Relaxed structures from a DFT study of the recoil ejection of Cl from the surface of initially bare Si(100), with buckled dimers (p(2×2)), then modified (added Cl: 1.7 per nm²)

They can include metastable forms, forms that only their symmetry keeps from distorting, and reference structures, such as a clean host or a free molecule. Many lattices were held, and may come from another functional. Learned potentials proposed many of the starting structures, and made any amorphous part.

A slab (2 Cl, 16 H and 56 Si atoms), relaxed in r2SCAN with the first 32 atoms held:
74
Lattice="10.8715 0 0 0 10.8715 0 0 0 24.9" pbc="T T F"
H 0.814 0.797 2.007
H 6.227 0.815 2
H 1.92 1.904 2.007
H 7.338 1.927 2
H 3.515 3.532 2.007
H 8.969 3.509 2
H 4.622 4.638 2.007
H 10.08 4.62 2
H 6.25 6.233 2.007
H 0.791 6.251 2
H 7.356 7.339 2.007
H 1.903 7.362 2
H 3.533 8.945 2
H 8.951 8.968 2.007
H 4.644 10.056 2
H 10.057 10.074 2.007
Si 0 0 2.928
Si 5.436 0 2.928
Si 2.718 2.718 2.928
Si 8.154 2.718 2.928
Si 0 5.436 2.928
Si 5.436 5.436 2.928
Si 2.718 8.154 2.928
Si 8.154 8.154 2.928
Si 4.077 1.359 4.287
Si 9.513 1.359 4.287
Si 1.359 4.077 4.287
Si 6.795 4.077 4.287
Si 4.077 6.795 4.287
Si 9.513 6.795 4.287
Si 1.359 9.513 4.287
Si 6.795 9.513 4.287
Si 8.144 0.01 5.647
Si 5.472 2.677 5.645
Si 10.828 2.762 5.638
Si 2.708 5.446 5.647
Si 8.161 5.429 5.647
Si 0.041 8.117 5.645
Si 5.391 8.199 5.643
Si 2.738 10.851 5.64
Si 1.344 1.373 6.881
Si 4.089 4.055 6.919
Si 6.77 6.82 6.908
Si 9.534 9.499 6.918
Si 6.805 1.334 7.092
Si 9.493 4.096 7.094
Si 1.384 6.784 7.092
Si 4.063 9.527 7.107
Si 2.728 2.678 8.221
Si 5.436 5.436 8.241
Si 8.153 8.153 8.242
Si 0.04 10.861 8.221
Si 5.441 -0.001 8.516
Si 8.137 2.725 8.489
Si 10.865 5.453 8.489
Si 2.719 8.148 8.516
Si 9.604 1.307 9.708
Si 1.41 3.985 9.708
Si 4.044 1.479 9.753
Si 6.648 4.075 9.771
Si 4.234 6.801 9.781
Si 9.516 6.942 9.772
Si 6.788 9.355 9.781
Si 1.239 9.545 9.753
Si 3.478 4.722 10.5
Si 7.458 6.133 10.508
Si 8.867 10.11 10.5
Si 2.262 0.456 10.91
Si 0.554 2.163 10.933
Si 5.003 3.12 11.199
Si 5.886 7.703 11.237
Si 10.471 8.587 11.2
Cl 0.022 2.697 12.862
Cl 2.754 10.836 12.861
